Relaxed structures from a DFT study of Ir on Si's site in SiC (P63mc)

They can include metastable forms and reference structures, such as a clean host or a free molecule. Learned potentials proposed many of the starting structures, and made any amorphous part.

A periodic cell (C200IrSi199, charge -1, net moment 2 μB), relaxed in HSE06:
400
Lattice="15.3638 0 0 -7.6819 13.3055 0 0 0 20.1123" pbc="T T T"
Si -0.001 0 -0.001
Si 3.072 0 -0.002
Si 6.146 0 -0.001
Si 9.218 0.001 0.001
Si 12.29 0.001 0.001
Si 1.536 2.662 -0.001
Si 4.609 2.662 -0.001
Si 10.754 2.662 0
Si -3.073 5.322 -0.001
Si 3.072 5.324 0
Si 9.218 5.322 -0.001
Si 1.536 7.985 0
Si 4.608 7.985 0
Si 0 10.645 0
Si 3.072 10.646 0
Si 6.144 10.645 0
C -0.001 0.001 1.883
C 3.072 0.001 1.883
C 6.145 0.001 1.883
C 9.218 0.002 1.886
C 12.29 0.002 1.886
C -1.536 2.659 1.879
C 1.536 2.662 1.883
C 4.608 2.662 1.883
C 7.681 2.659 1.879
C 10.754 2.663 1.884
C -3.071 5.322 1.88
C 0.003 5.324 1.879
C 3.072 5.324 1.883
C 6.142 5.324 1.878
C 9.216 5.322 1.88
C -4.61 7.986 1.879
C -1.534 7.986 1.879
C 1.537 7.985 1.885
C 4.608 7.985 1.885
C 7.678 7.986 1.879
C -3.07 10.648 1.876
C 0 10.646 1.885
C 3.072 10.646 1.886
C 6.144 10.646 1.885
C 9.215 10.648 1.876
Si 0 1.775 2.513
Si 3.072 1.775 2.514
Si 6.145 1.775 2.513
Si 9.218 1.778 2.516
Si 12.29 1.778 2.516
Si -1.531 4.434 2.508
Si 1.536 4.436 2.514
Si 4.608 4.436 2.514
Si 7.676 4.434 2.508
Si 10.754 4.438 2.518
Si -3.07 7.098 2.509
Si 0 7.097 2.514
Si 3.072 7.097 2.515
Si 6.145 7.097 2.514
Si 9.214 7.098 2.509
Si -4.61 9.765 2.502
Si -1.537 9.758 2.513
Si 1.536 9.759 2.516
Si 4.609 9.759 2.516
Si 7.682 9.758 2.513
Si -6.146 12.419 2.513
Si -3.073 12.419 2.513
Si 0 12.42 2.515
Si 3.072 12.421 2.516
Si 6.145 12.42 2.515
C 0.001 1.774 4.403
C 3.072 1.774 4.404
C 6.143 1.774 4.403
C 9.219 1.779 4.407
C 12.29 1.779 4.407
C -1.524 4.43 4.384
C 1.539 4.435 4.403
C 4.606 4.435 4.403
C 7.668 4.43 4.384
C 10.754 4.442 4.405
C -3.065 7.102 4.39
C 0.002 7.097 4.405
C 3.072 7.098 4.406
C 6.143 7.097 4.404
C 9.21 7.102 4.39
C -4.61 9.774 4.378
C -1.536 9.76 4.404
C 1.536 9.759 4.407
C 4.608 9.759 4.406
C 7.68 9.76 4.404
C -6.147 12.421 4.403
C -3.072 12.421 4.403
C 0.001 12.421 4.406
C 3.072 12.422 4.407
C 6.144 12.421 4.406
Si 0.001 0.002 5.027
Si 3.072 0 5.026
Si 6.144 0.002 5.027
Si 9.218 0.006 5.029
Si 12.291 0.006 5.029
Si -1.534 2.667 5.024
Si 1.536 2.662 5.026
Si 4.608 2.662 5.026
Si 7.679 2.667 5.024
Si 10.754 2.675 5.033
Si -3.064 5.331 5.023
Si 0.001 5.321 5.029
Si 3.072 5.322 5.028
Si 6.144 5.321 5.029
Si 9.209 5.331 5.023
Si -4.61 7.987 4.997
Si -1.538 7.983 5.028
Si 1.536 7.984 5.029
Si 4.609 7.984 5.029
Si 7.683 7.983 5.028
Si -6.143 10.644 5.023
Si -3.076 10.644 5.023
Si -0.001 10.647 5.028
Si 3.072 10.647 5.029
Si 6.146 10.647 5.028
C -4.609 8.091 6.833
C 0 0.001 6.913
C 3.072 0 6.912
C 6.144 0.001 6.912
C 9.219 0.005 6.915
C 12.289 0.005 6.915
C -1.523 2.65 6.91
C 7.667 2.65 6.91
C 1.539 2.659 6.912
C 4.606 2.659 6.912
C 10.754 2.676 6.921
C -2.927 5.282 6.866
C 0.033 5.324 6.914
C 3.072 5.323 6.914
C 6.112 5.324 6.914
C 9.071 5.282 6.866
C -1.524 7.987 6.912
C 1.54 7.987 6.915
C 4.605 7.987 6.915
C 7.668 7.987 6.912
C 0.003 10.65 6.914
C 3.072 10.649 6.914
C 6.141 10.65 6.914
C -6.152 10.657 6.91
C -3.067 10.657 6.91
Si 1.537 0.887 7.54
Si 4.608 0.887 7.54
Si 7.678 0.886 7.541
Si 10.754 0.9 7.543
Si 13.831 0.886 7.541
Si 3.072 3.549 7.54
Si 0.005 3.553 7.541
Si 6.139 3.553 7.541
Si 9.197 3.551 7.548
Si 12.311 3.551 7.548
Si -1.509 6.211 7.55
Si 1.546 6.211 7.543
Si 4.599 6.211 7.543
Si 7.654 6.211 7.549
Ir 10.754 6.204 7.529
Si -3.065 8.869 7.535
Si 0.002 8.874 7.541
Si 3.072 8.875 7.542
Si 6.143 8.874 7.541
Si 9.21 8.869 7.535
Si -4.61 11.529 7.539
Si -1.536 11.534 7.541
Si 1.537 11.537 7.542
Si 4.608 11.537 7.542
Si 7.681 11.534 7.541
C 1.537 0.886 9.434
C 4.608 0.886 9.434
C 7.679 0.886 9.435
C 10.754 0.891 9.436
C 13.829 0.886 9.435
C 0.003 3.548 9.436
C 3.072 3.548 9.434
C 6.142 3.548 9.436
C 9.211 3.548 9.441
C 12.297 3.548 9.441
C -1.528 6.206 9.443
C 1.539 6.21 9.437
C 4.606 6.21 9.437
C 7.673 6.206 9.443
C -3.076 8.864 9.431
C 0 8.871 9.435
C 3.072 8.873 9.435
C 6.145 8.871 9.435
C 9.221 8.864 9.431
C -4.61 11.529 9.433
C -1.538 11.53 9.434
C 1.536 11.534 9.435
C 4.609 11.534 9.435
C 7.682 11.53 9.434
C 10.754 6.184 9.599
Si 9.218 0.003 10.054
Si 12.291 0.003 10.054
Si -1.535 2.662 10.056
Si 1.536 2.66 10.054
Si 4.608 2.66 10.054
Si 7.68 2.662 10.056
Si 10.754 2.67 10.055
Si -3.068 5.321 10.082
Si 0.001 5.322 10.058
Si 3.072 5.323 10.056
Si 6.144 5.322 10.058
Si 9.213 5.321 10.082
Si -1.541 7.978 10.053
Si 1.535 7.984 10.055
Si 4.609 7.984 10.055
Si 7.685 7.978 10.053
Si 10.754 7.966 10.068
Si -3.075 10.636 10.051
Si -0.001 10.644 10.054
Si 3.072 10.646 10.054
Si 6.146 10.644 10.054
Si 9.22 10.636 10.051
Si -7.681 13.303 10.054
Si -4.61 13.302 10.053
Si -1.538 13.303 10.054
C 9.218 0 11.942
C 12.291 0 11.942
C -1.533 2.658 11.946
C 1.537 2.659 11.943
C 4.608 2.659 11.943
C 7.678 2.658 11.946
C 10.754 2.662 11.945
C 0.004 5.319 11.948
C 3.072 5.321 11.944
C 6.141 5.319 11.948
C -1.537 7.982 11.944
C 1.536 7.983 11.943
C 4.609 7.983 11.943
C 7.681 7.982 11.944
C -6.146 10.643 11.942
C -3.074 10.643 11.942
C 0 10.644 11.942
C 3.072 10.645 11.942
C 6.145 10.644 11.942
C -7.681 13.304 11.942
C -4.61 13.303 11.941
C -1.538 13.304 11.942
C -3.056 5.311 11.974
C 9.201 5.311 11.974
C -4.61 7.991 11.962
Si 0.001 1.772 12.57
Si 3.072 1.772 12.569
Si 6.144 1.772 12.57
Si 9.217 1.776 12.57
Si 12.291 1.776 12.57
Si -1.53 4.43 12.584
Si 1.537 4.434 12.572
Si 4.607 4.434 12.572
Si 7.674 4.43 12.584
Si 10.754 4.436 12.577
Si -3.073 7.092 12.575
Si -0.001 7.094 12.57
Si 3.072 7.095 12.57
Si 6.146 7.094 12.57
Si 9.218 7.092 12.575
Si -4.61 9.757 12.576
Si -1.538 9.755 12.569
Si 1.536 9.757 12.569
Si 4.609 9.757 12.569
Si 7.682 9.755 12.569
Si -6.146 12.415 12.568
Si -3.073 12.415 12.568
Si -0.001 12.418 12.569
Si 3.072 12.419 12.569
Si 6.145 12.418 12.569
C 0.001 1.772 14.464
C 3.072 1.772 14.462
C 6.144 1.772 14.464
C 9.217 1.774 14.464
C 12.291 1.774 14.464
C -1.53 4.431 14.475
C 1.538 4.433 14.465
C 4.607 4.433 14.465
C 7.675 4.431 14.475
C 10.754 4.433 14.47
C -3.072 7.096 14.469
C 0 7.095 14.464
C 3.072 7.095 14.463
C 6.144 7.095 14.464
C 9.217 7.096 14.469
C -4.61 9.76 14.469
C -1.537 9.757 14.463
C 1.536 9.757 14.462
C 4.609 9.757 14.462
C 7.681 9.757 14.463
C -6.146 12.417 14.462
C -3.073 12.417 14.462
C 0 12.418 14.462
C 3.072 12.418 14.462
C 6.145 12.418 14.462
Si 0 -0.001 15.082
Si 6.144 -0.001 15.082
Si 9.218 0 15.083
Si 12.291 0 15.083
Si -1.535 2.659 15.087
Si 1.537 2.66 15.083
Si 4.608 2.66 15.083
Si 7.68 2.659 15.087
Si 10.754 2.661 15.085
Si -3.071 5.32 15.085
Si 0.002 5.321 15.087
Si 3.072 5.321 15.084
Si 6.143 5.321 15.087
Si 9.216 5.32 15.085
Si -4.61 7.983 15.084
Si -1.537 7.982 15.084
Si 1.536 7.983 15.083
Si 4.609 7.983 15.083
Si 7.681 7.982 15.084
Si -6.146 10.644 15.084
Si -3.073 10.644 15.084
Si -0.001 10.644 15.082
Si 3.072 10.644 15.082
Si 6.145 10.644 15.082
Si -4.61 13.304 15.082
C 0 -0.001 16.969
C 3.072 0 16.968
C 6.145 -0.001 16.969
C 9.218 -0.001 16.969
C 12.29 -0.001 16.969
C -1.536 2.659 16.972
C 1.536 2.66 16.97
C 4.608 2.66 16.97
C 7.681 2.659 16.972
C 10.754 2.66 16.971
C -3.072 5.322 16.972
C 0.002 5.323 16.972
C 3.072 5.322 16.97
C 6.143 5.323 16.972
C 9.217 5.322 16.972
C -4.61 7.983 16.971
C -1.535 7.984 16.97
C 1.537 7.984 16.969
C 4.608 7.984 16.969
C 7.68 7.984 16.97
C -6.147 10.645 16.97
C -3.072 10.645 16.97
C 0 10.645 16.968
C 3.072 10.645 16.969
C 6.144 10.645 16.968
Si 1.536 0.886 17.598
Si 4.609 0.886 17.598
Si 7.682 0.886 17.599
Si 10.754 0.887 17.599
Si 13.827 0.886 17.599
Si 0 3.548 17.599
Si 3.072 3.548 17.598
Si 6.145 3.548 17.599
Si 9.218 3.548 17.599
Si 12.291 3.548 17.599
Si -1.536 6.209 17.599
Si 1.537 6.21 17.599
Si 4.608 6.21 17.599
Si 7.681 6.209 17.599
Si 10.754 6.209 17.598
Si -3.073 8.87 17.598
Si 0 8.871 17.598
Si 3.072 8.871 17.598
Si 6.144 8.871 17.598
Si 9.218 8.87 17.598
Si -4.61 11.531 17.597
Si -1.536 11.531 17.597
Si 1.536 11.532 17.598
Si 4.609 11.532 17.598
Si 7.681 11.531 17.597
C 1.536 0.887 19.489
C 4.609 0.887 19.489
C 7.682 0.886 19.489
C 10.754 0.887 19.49
C 13.827 0.886 19.489
C 0 3.548 19.489
C 3.072 3.549 19.489
C 6.145 3.548 19.489
C 9.218 3.548 19.489
C 12.291 3.548 19.489
C -1.536 6.21 19.489
C 1.537 6.211 19.489
C 4.607 6.211 19.489
C 7.681 6.21 19.489
C 10.754 6.209 19.488
C -3.072 8.871 19.487
C 0.001 8.872 19.488
C 3.072 8.872 19.49
C 6.144 8.872 19.488
C 9.217 8.871 19.487
C -4.61 11.532 19.488
C -1.535 11.532 19.487
C 1.537 11.532 19.49
C 4.608 11.532 19.49
C 7.68 11.532 19.487
Si -1.537 2.66 20.11
Si 7.682 2.66 20.11
Si 0.001 5.324 20.11
Si 6.144 5.324 20.11
Si -4.61 7.984 20.11
Si -1.535 7.985 20.11
Si 7.68 7.985 20.11
Si -3.071 10.645 20.108
Si 9.216 10.645 20.108

A periodic cell (C200IrSi199, charge +1), relaxed in DD-r2SCAN (15.1% exact exchange):
400
Lattice="15.3472 0 0 -7.6736 13.2911 0 0 0 20.0951" pbc="T T T"
C -0.002 0.001 1.882
C 3.062 0.007 1.874
C 6.145 0.007 1.874
C 9.209 0.001 1.882
C 12.277 0.001 1.882
C -1.536 2.658 1.882
C 1.532 2.66 1.881
C 4.604 2.66 1.882
C 7.675 2.66 1.881
C 10.743 2.658 1.882
C -3.07 5.315 1.882
C -0.001 5.315 1.881
C 3.069 5.317 1.883
C 6.138 5.317 1.883
C 9.208 5.315 1.881
C -1.533 7.966 1.874
C 1.535 7.975 1.882
C 4.604 7.975 1.883
C 7.672 7.975 1.882
C 10.741 7.966 1.874
C -3.07 10.633 1.901
C 0.008 10.636 1.874
C 3.071 10.634 1.881
C 6.136 10.634 1.881
C 9.199 10.636 1.874
Si -0.002 1.774 2.509
Si 3.066 1.78 2.505
Si 6.141 1.78 2.505
Si 9.209 1.774 2.509
Si 12.277 1.772 2.51
Si -1.535 4.429 2.509
Si 1.534 4.431 2.508
Si 4.604 4.433 2.51
Si 7.673 4.431 2.508
Si 10.742 4.429 2.509
Si -3.07 7.084 2.505
Si 0.004 7.083 2.505
Si 3.071 7.088 2.51
Si 6.137 7.088 2.51
Si 9.203 7.083 2.505
Si -4.627 9.734 2.471
Si -1.513 9.734 2.471
Si 1.542 9.746 2.505
Si 4.604 9.747 2.508
Si 7.665 9.746 2.505
Si -6.144 12.408 2.505
Si -3.07 12.431 2.471
Si 0.004 12.408 2.505
Si 3.071 12.406 2.509
Si 6.136 12.406 2.509
C -0.002 1.774 4.401
C 3.065 1.786 4.399
C 6.142 1.786 4.399
C 9.209 1.774 4.401
C 12.277 1.772 4.402
C -1.535 4.428 4.401
C 1.536 4.432 4.4
C 4.604 4.432 4.401
C 7.671 4.432 4.4
C 10.742 4.428 4.401
C -3.07 7.082 4.401
C 0.009 7.079 4.399
C 3.07 7.088 4.401
C 6.137 7.088 4.401
C 9.198 7.079 4.399
C -4.687 9.7 4.373
C -1.453 9.7 4.373
C 1.548 9.744 4.399
C 4.604 9.745 4.4
C 7.659 9.744 4.399
C -6.146 12.409 4.401
C 0.006 12.409 4.401
C 3.071 12.406 4.401
C 6.136 12.406 4.401
C -3.07 12.501 4.373
Si 3.033 0.031 5.039
Si 6.174 0.031 5.039
Si 9.218 0.006 5.025
Si 12.277 0.003 5.024
Si 15.336 0.006 5.025
Si 1.526 2.665 5.026
Si 4.604 2.666 5.025
Si 7.681 2.665 5.026
Si 10.744 2.657 5.024
Si 13.81 2.657 5.024
Si 0.001 5.307 5.026
Si 3.07 5.317 5.024
Si 6.137 5.317 5.024
Si 9.206 5.307 5.026
Si 12.277 5.305 5.025
Si -1.527 7.929 5.039
Si 10.734 7.929 5.039
Si 1.541 7.971 5.025
Si 4.604 7.974 5.024
Si 7.667 7.971 5.025
Ir -3.07 10.633 4.998
Si 0.044 10.649 5.039
Si 3.078 10.637 5.026
Si 6.129 10.637 5.026
Si 9.164 10.649 5.039
C -0.002 0.001 6.909
C 3.064 0.006 6.914
C 6.143 0.006 6.914
C 9.209 0.001 6.909
C 12.277 0.001 6.908
C -1.536 2.658 6.908
C 1.533 2.66 6.908
C 4.604 2.659 6.907
C 7.675 2.66 6.908
C 10.743 2.658 6.908
C -3.07 5.315 6.909
C 0 5.315 6.908
C 3.069 5.317 6.907
C 6.138 5.317 6.907
C 9.207 5.315 6.908
C -1.533 7.968 6.914
C 1.534 7.975 6.907
C 4.604 7.975 6.907
C 7.673 7.975 6.907
C 10.74 7.968 6.914
C 0.006 10.635 6.914
C 3.071 10.634 6.908
C 6.136 10.634 6.908
C 9.201 10.635 6.914
C -3.07 10.633 6.975
Si 1.526 0.894 7.544
Si 4.604 0.892 7.542
Si 7.681 0.894 7.544
Si 10.745 0.888 7.54
Si 13.81 0.888 7.54
Si -0.002 3.544 7.54
Si 3.068 3.546 7.538
Si 6.139 3.546 7.539
Si 9.209 3.544 7.54
Si 12.277 3.542 7.539
Si -1.533 6.192 7.544
Si 1.535 6.201 7.538
Si 4.604 6.203 7.538
Si 7.672 6.201 7.538
Si 10.74 6.192 7.544
Si 0.004 8.858 7.542
Si 3.071 8.861 7.539
Si 6.136 8.861 7.539
Si 9.203 8.858 7.542
Si 1.545 11.523 7.544
Si 4.604 11.521 7.54
Si 7.663 11.523 7.544
Si -3.07 8.827 7.558
Si -4.635 11.537 7.558
Si -1.505 11.537 7.558
C 1.533 0.888 9.43
C 4.604 0.886 9.428
C 7.675 0.888 9.43
C 10.743 0.887 9.428
C 13.811 0.887 9.428
C -0.001 3.545 9.428
C 3.069 3.545 9.427
C 6.138 3.545 9.427
C 9.208 3.544 9.428
C 12.277 3.544 9.428
C -1.535 6.201 9.43
C 1.534 6.203 9.427
C 4.604 6.203 9.426
C 7.673 6.203 9.427
C 10.742 6.201 9.43
C -3.07 8.858 9.438
C -0.001 8.861 9.428
C 3.069 8.861 9.427
C 6.138 8.861 9.427
C 9.208 8.861 9.428
C -4.608 11.521 9.438
C -1.532 11.521 9.438
C 1.536 11.52 9.43
C 4.604 11.52 9.428
C 7.671 11.52 9.43
Si 3.069 5.317 10.049
Si 6.138 5.317 10.049
Si 4.604 7.974 10.049
Si 3.067 0.006 10.055
Si 6.14 0.006 10.055
Si 9.21 0.002 10.052
Si 12.277 0.001 10.05
Si 15.344 0.002 10.052
Si -1.535 2.658 10.05
Si 1.534 2.661 10.051
Si 4.604 2.661 10.05
Si 7.673 2.661 10.051
Si 10.743 2.658 10.05
Si 0.001 5.315 10.051
Si 9.206 5.315 10.051
Si 12.277 5.314 10.052
Si -1.531 7.971 10.055
Si 1.536 7.974 10.05
Si 7.671 7.974 10.05
Si 10.738 7.971 10.055
Si -3.07 10.633 10.055
Si 0.005 10.632 10.055
Si 3.071 10.633 10.051
Si 6.136 10.633 10.051
Si 9.202 10.632 10.055
C -0.001 0.001 11.933
C 3.069 0.001 11.935
C 6.138 0.001 11.935
C 9.208 0.001 11.933
C 12.277 0 11.932
C -1.535 2.659 11.932
C 1.534 2.659 11.933
C 4.604 2.659 11.932
C 7.673 2.659 11.933
C 10.743 2.659 11.932
C -3.07 5.316 11.933
C 0 5.317 11.933
C 3.069 5.317 11.932
C 6.138 5.317 11.932
C 9.207 5.317 11.933
C -4.605 7.975 11.935
C -1.535 7.975 11.935
C 1.534 7.975 11.932
C 4.604 7.975 11.932
C 7.673 7.975 11.932
C -6.14 10.633 11.935
C -3.07 10.633 11.934
C 0 10.633 11.935
C 3.069 10.633 11.933
C 6.138 10.633 11.933
Si -0.001 1.773 12.562
Si 3.069 1.774 12.562
Si 6.138 1.774 12.562
Si 9.208 1.773 12.562
Si 12.277 1.773 12.561
Si -1.535 4.43 12.562
Si 1.535 4.431 12.561
Si 4.604 4.431 12.561
Si 7.672 4.431 12.562
Si 10.742 4.43 12.562
Si -3.07 7.088 12.563
Si 0.001 7.088 12.562
Si 3.069 7.089 12.561
Si 6.138 7.089 12.561
Si 9.206 7.088 12.562
Si -4.606 9.747 12.563
Si -1.534 9.747 12.563
Si 1.536 9.746 12.562
Si 4.604 9.747 12.562
Si 7.672 9.746 12.562
Si -6.14 12.406 12.563
Si -3.07 12.406 12.563
Si 0 12.406 12.563
Si 3.07 12.405 12.562
Si 6.138 12.405 12.562
C 4.604 4.431 14.45
C 3.069 7.089 14.45
C 6.138 7.089 14.45
C 0 1.773 14.45
C 3.069 1.773 14.451
C 6.138 1.773 14.451
C 9.208 1.773 14.45
C 12.277 1.773 14.45
C -1.535 4.431 14.45
C 1.535 4.431 14.45
C 7.673 4.431 14.45
C 10.742 4.431 14.45
C -3.07 7.089 14.451
C 0 7.089 14.451
C 9.207 7.089 14.451
C -4.605 9.747 14.451
C -1.535 9.747 14.451
C 1.534 9.747 14.451
C 4.604 9.747 14.45
C 7.673 9.747 14.451
C -6.14 12.406 14.451
C -3.07 12.405 14.451
C 0 12.405 14.451
C 3.069 12.405 14.45
C 6.138 12.405 14.45
Si -0.001 0.001 15.07
Si 3.069 0.001 15.07
Si 6.139 0.001 15.07
Si 9.209 0.001 15.07
Si 12.277 0.001 15.07
Si -1.535 2.659 15.07
Si 1.534 2.659 15.07
Si 4.604 2.659 15.071
Si 7.673 2.659 15.07
Si 10.743 2.658 15.07
Si -3.07 5.316 15.07
Si 0 5.316 15.07
Si 3.069 5.317 15.07
Si 6.138 5.317 15.07
Si 9.207 5.316 15.07
Si -4.605 7.974 15.07
Si -1.535 7.974 15.07
Si 1.535 7.975 15.07
Si 4.604 7.975 15.07
Si 7.672 7.975 15.07
Si -6.14 10.633 15.07
Si -3.07 10.633 15.07
Si 0 10.633 15.07
Si 3.069 10.633 15.07
Si 6.138 10.633 15.07
C -0.001 0.001 16.953
C 3.069 0.001 16.955
C 6.139 0.001 16.955
C 9.208 0.001 16.953
C 12.277 0.001 16.954
C -1.535 2.659 16.954
C 1.534 2.659 16.954
C 4.604 2.659 16.954
C 7.673 2.659 16.954
C 10.743 2.659 16.954
C -3.07 5.316 16.953
C 0 5.317 16.954
C 3.069 5.317 16.955
C 6.138 5.317 16.955
C 9.207 5.316 16.954
C -4.605 7.975 16.955
C -1.535 7.975 16.955
C 1.535 7.975 16.954
C 4.604 7.975 16.955
C 7.672 7.975 16.954
C -6.14 10.633 16.955
C -3.07 10.633 16.955
C 0 10.633 16.955
C 3.069 10.633 16.954
C 6.138 10.633 16.954
Si 1.533 0.888 17.579
Si 4.604 0.888 17.579
Si 7.675 0.888 17.579
Si 10.743 0.887 17.581
Si 13.811 0.887 17.581
Si -0.001 3.544 17.581
Si 3.069 3.545 17.581
Si 6.138 3.545 17.581
Si 9.208 3.544 17.581
Si 12.277 3.544 17.581
Si -1.535 6.201 17.579
Si 1.534 6.203 17.581
Si 4.604 6.203 17.582
Si 7.673 6.202 17.581
Si 10.742 6.201 17.579
Si -3.07 8.861 17.579
Si 0.001 8.86 17.579
Si 3.069 8.861 17.581
Si 6.138 8.861 17.581
Si 9.207 8.86 17.579
Si -4.605 11.52 17.579
Si -1.535 11.52 17.579
Si 1.536 11.52 17.579
Si 4.604 11.52 17.581
Si 7.671 11.52 17.579
C 1.532 0.888 19.47
C 4.604 0.887 19.471
C 7.676 0.888 19.47
C 10.743 0.887 19.472
C 13.811 0.887 19.472
C -0.001 3.544 19.472
C 3.069 3.545 19.473
C 6.139 3.545 19.473
C 9.208 3.544 19.472
C 12.277 3.544 19.472
C -1.535 6.2 19.47
C 1.534 6.203 19.473
C 4.604 6.203 19.473
C 7.673 6.203 19.473
C 10.743 6.2 19.47
C -3.07 8.86 19.473
C 0 8.861 19.471
C 3.069 8.861 19.473
C 6.138 8.861 19.473
C 9.207 8.861 19.471
C -4.605 11.52 19.473
C -1.535 11.52 19.473
C 1.537 11.521 19.47
C 4.604 11.52 19.472
C 7.671 11.521 19.47
Si 3.065 0.005 20.082
Si 6.142 0.005 20.082
Si 9.21 0.002 20.09
Si 12.277 0.001 20.091
Si 15.345 0.002 20.09
Si -1.536 2.658 20.091
Si 1.533 2.66 20.09
Si 4.604 2.66 20.09
Si 7.674 2.66 20.09
Si 10.743 2.658 20.091
Si 0 5.315 20.09
Si 3.069 5.317 20.092
Si 6.138 5.317 20.092
Si 9.207 5.315 20.09
Si 12.277 5.314 20.09
Si -1.533 7.97 20.082
Si 1.536 7.974 20.09
Si 4.604 7.975 20.092
Si 7.671 7.974 20.09
Si 10.741 7.97 20.082
Si -3.07 10.633 20.084
Si 0.005 10.634 20.082
Si 3.071 10.634 20.09
Si 6.137 10.634 20.09
Si 9.202 10.634 20.082
